Relaxed structures: F-43m AlAs(110) on Fm-3m MgO(100)

3 cells of AlAs(110) on 8 of MgO(100), with [001] along [011]; the film is strained by +4.4% and −1.5% in the plane and −1.3% along its normal. The learned potential PET-MAD placed the film on the substrate, for up to three pairs of terminations. DFT then relaxed up to 6 Å on each side of the interface, with the rest of the substrate held and the rest of the film rigid, and the same atoms of each slab alone.

The interface (27 Al, 27 As, 72 Mg and 72 O atoms), relaxed in r2SCAN+rVV10:
198
Lattice="5.9181 0 0 0 11.8363 0 0 0 50.4" pbc="T T F"
Mg 2.956 0 7.538
Mg 5.915 0 7.538
O 1.477 1.479 7.522
O 4.436 1.479 7.522
Mg 2.956 2.959 7.538
Mg 5.915 2.959 7.538
O 1.477 4.438 7.522
O 4.436 4.438 7.522
Mg 2.956 5.918 7.538
Mg 5.915 5.918 7.538
O 1.477 7.397 7.522
O 4.436 7.397 7.522
Mg 2.956 8.877 7.538
Mg 5.915 8.877 7.538
O 1.477 10.357 7.522
O 4.436 10.357 7.522
O 2.956 0 9.645
O 5.915 0 9.645
Mg 1.477 1.479 9.626
Mg 4.436 1.479 9.626
O 2.956 2.959 9.645
O 5.915 2.959 9.645
Mg 1.477 4.439 9.626
Mg 4.436 4.439 9.626
O 2.956 5.918 9.645
O 5.915 5.918 9.645
Mg 1.477 7.397 9.626
Mg 4.436 7.397 9.626
O 2.956 8.877 9.645
O 5.915 8.877 9.645
Mg 1.477 10.357 9.626
Mg 4.436 10.357 9.626
Mg 2.957 0 11.72
Mg 5.916 0 11.72
O 1.478 1.479 11.738
O 4.437 1.479 11.738
Mg 2.957 2.959 11.72
Mg 5.916 2.959 11.72
O 1.478 4.438 11.738
O 4.437 4.438 11.738
Mg 2.957 5.918 11.72
Mg 5.916 5.918 11.72
O 1.478 7.397 11.738
O 4.437 7.397 11.738
Mg 2.957 8.877 11.72
Mg 5.916 8.877 11.72
O 1.478 10.356 11.738
O 4.437 10.356 11.738
O 0 0 13.82
O 2.959 0 13.82
Mg 1.48 1.48 13.82
Mg 4.439 1.48 13.82
O 0 2.959 13.82
O 2.959 2.959 13.82
Mg 1.48 4.439 13.82
Mg 4.439 4.439 13.82
O 0 5.918 13.82
O 2.959 5.918 13.82
Mg 1.48 7.398 13.82
Mg 4.439 7.398 13.82
O 0 8.877 13.82
O 2.959 8.877 13.82
Mg 1.48 10.357 13.82
Mg 4.439 10.357 13.82
Mg 0 0 15.913
Mg 2.959 0 15.913
O 1.48 1.48 15.913
O 4.439 1.48 15.913
Mg 0 2.959 15.913
Mg 2.959 2.959 15.913
O 1.48 4.439 15.913
O 4.439 4.439 15.913
Mg 0 5.918 15.913
Mg 2.959 5.918 15.913
O 1.48 7.398 15.913
O 4.439 7.398 15.913
Mg 0 8.877 15.913
Mg 2.959 8.877 15.913
O 1.48 10.357 15.913
O 4.439 10.357 15.913
O 0 0 18.005
O 2.959 0 18.005
Mg 1.48 1.48 18.005
Mg 4.439 1.48 18.005
O 0 2.959 18.005
O 2.959 2.959 18.005
Mg 1.48 4.439 18.005
Mg 4.439 4.439 18.005
O 0 5.918 18.005
O 2.959 5.918 18.005
Mg 1.48 7.398 18.005
Mg 4.439 7.398 18.005
O 0 8.877 18.005
O 2.959 8.877 18.005
Mg 1.48 10.357 18.005
Mg 4.439 10.357 18.005
Mg 0.002 0 20.11
Mg 2.957 0 20.11
O 1.484 1.5 20.138
O 4.439 1.5 20.101
Mg 0.013 2.959 20.108
Mg 2.953 2.959 20.103
O 1.483 4.418 20.139
O 4.439 4.418 20.101
Mg 0.002 5.918 20.11
Mg 2.957 5.918 20.111
O 1.479 7.379 20.095
O 4.435 7.38 20.088
Mg 2.963 8.877 20.102
Mg 5.909 8.877 20.095
O 1.479 10.375 20.095
O 4.435 10.374 20.088
Mg 4.445 1.479 22.141
Mg 4.445 4.439 22.142
O 5.903 8.877 22.123
O 2.988 0.036 22.226
O 5.891 0.042 22.212
O 2.988 5.882 22.227
O 5.891 5.875 22.212
Mg 1.477 7.408 22.182
Mg 4.43 7.401 22.205
O 2.958 8.877 22.151
Mg 1.477 10.346 22.182
Mg 4.43 10.353 22.204
Mg 1.486 1.477 22.285
O 3.029 2.959 22.346
O 5.87 2.959 22.337
Mg 1.486 4.441 22.285
O 1.435 7.443 24.182
O 4.454 7.412 24.244
Mg 5.909 8.877 24.214
O 1.435 10.312 24.181
O 4.454 10.341 24.243
O 1.499 1.43 24.302
O 1.499 4.487 24.303
Mg 0.043 5.998 24.349
Mg 2.929 8.877 24.336
Mg 0.043 11.756 24.349
Mg 2.892 6.05 24.402
Mg 2.892 11.704 24.401
Mg 2.862 2.959 24.535
Mg 0.126 2.959 24.571
O 4.585 1.38 25.047
O 4.585 4.535 25.047
Al 4.172 1.135 26.865
Al 4.172 4.778 26.865
As 2.861 6.863 27.008
As 2.861 10.886 27.007
As 2.65 2.957 27.118
Al 4.012 8.874 27.55
As 5.755 1.008 28.824
As 5.755 4.903 28.824
Al 1.376 6.804 28.925
Al 1.377 10.944 28.924
As 0.013 8.874 28.971
Al 1.296 2.956 29.054
Al 4.316 0.978 30.863
As 2.844 2.955 30.95
Al 4.316 4.932 30.863
As 2.831 6.894 30.916
Al 4.314 8.874 30.913
As 2.831 10.853 30.915
As 5.789 0.983 32.877
Al 1.35 2.955 32.877
As 5.789 4.928 32.877
Al 1.35 6.901 32.877
As 5.789 8.873 32.877
Al 1.35 10.846 32.877
Al 4.309 0.983 34.854
As 2.829 2.955 34.854
Al 4.309 4.928 34.854
As 2.829 6.901 34.854
Al 4.309 8.873 34.854
As 2.829 10.846 34.854
As 5.789 0.983 36.832
Al 1.35 2.955 36.832
As 5.789 4.928 36.832
Al 1.35 6.901 36.832
As 5.789 8.873 36.832
Al 1.35 10.846 36.832
Al 4.3 0.984 38.791
As 2.806 2.957 38.823
Al 4.3 4.93 38.791
As 2.806 6.902 38.823
Al 4.3 8.875 38.791
As 2.806 10.848 38.823
As 5.802 0.979 40.772
As 5.802 4.924 40.772
As 5.802 8.87 40.772
Al 1.365 2.951 40.87
Al 1.365 6.897 40.87
Al 1.365 10.842 40.87
Al 3.88 0.98 42.258
Al 3.88 4.925 42.258
Al 3.88 8.87 42.258
As 2.688 2.95 42.942
As 2.688 6.895 42.942
As 2.688 10.841 42.942

The strained slab of F-43m AlAs(110) alone (27 Al and 27 As atoms), relaxed in r2SCAN+rVV10:
54
Lattice="5.9181 0 0 0 11.8363 0 0 0 30.24" pbc="T T F"
As 2.688 2.947 7.034
As 2.69 6.893 7.037
As 2.689 10.84 7.036
Al 3.881 0.978 7.718
Al 3.88 4.922 7.716
Al 3.881 8.869 7.717
Al 1.367 2.952 9.105
Al 1.367 6.896 9.106
Al 1.368 10.841 9.107
As 5.804 0.978 9.203
As 5.802 4.925 9.201
As 5.803 8.87 9.202
Al 4.302 0.984 11.183
As 2.809 2.957 11.151
Al 4.303 4.928 11.183
As 2.809 6.902 11.152
Al 4.303 8.874 11.183
As 2.811 10.848 11.152
As 5.791 0.982 13.141
Al 1.353 2.954 13.141
As 5.791 4.927 13.141
Al 1.353 6.9 13.141
As 5.791 8.872 13.141
Al 1.353 10.845 13.141
Al 4.312 0.982 15.118
As 2.832 2.954 15.118
Al 4.312 4.927 15.118
As 2.832 6.9 15.118
Al 4.312 8.872 15.118
As 2.832 10.845 15.118
As 5.791 0.982 17.096
Al 1.353 2.954 17.096
As 5.791 4.927 17.096
Al 1.353 6.9 17.096
As 5.791 8.872 17.096
Al 1.353 10.845 17.096
Al 4.302 0.983 19.055
As 2.809 2.956 19.087
Al 4.302 4.929 19.055
As 2.809 6.901 19.087
Al 4.302 8.874 19.055
As 2.809 10.847 19.087
As 5.805 0.978 21.036
As 5.805 4.923 21.036
As 5.805 8.869 21.036
Al 1.368 2.95 21.134
Al 1.368 6.896 21.134
Al 1.368 10.841 21.134
Al 3.883 0.979 22.522
Al 3.883 4.924 22.522
Al 3.883 8.869 22.522
As 2.691 2.949 23.206
As 2.691 6.894 23.206
As 2.691 10.84 23.206
